Relaxed structures: Ni2In3 with Ag on 4 of 8 Ni sites and Zn on 2 of 12 In sites

The cell and atoms relaxed within their starting symmetry. The learned potential PET-MAD chose the sites of any additives.

The crystal (Ag4In10Ni4Zn2), relaxed in r2SCAN:
{"group": "P-1", "cell": {"a": 7.033, "b": 7.034, "c": 9.077, "alpha": 71.65, "beta": 70.91, "gamma": 66.12}, "sites": [["Ag", "2i", 0.0159, 0.3345, 0.6474], ["Ag", "2i", 0.4799, 0.1531, 0.5792], ["In", "2i", 0.2412, 0.8798, 0.7417], ["In", "2i", 0.2412, 0.9251, 0.2084], ["In", "2i", 0.2505, 0.2528, 0.8879], ["In", "2i", 0.2507, 0.6094, 0.5469], ["In", "2i", 0.2662, 0.5829, 0.0487], ["Ni", "2i", 0.0126, 0.3545, 0.1619], ["Ni", "2i", 0.4965, 0.1548, 0.0879], ["Zn", "2i", 0.251, 0.2513, 0.3484]]}
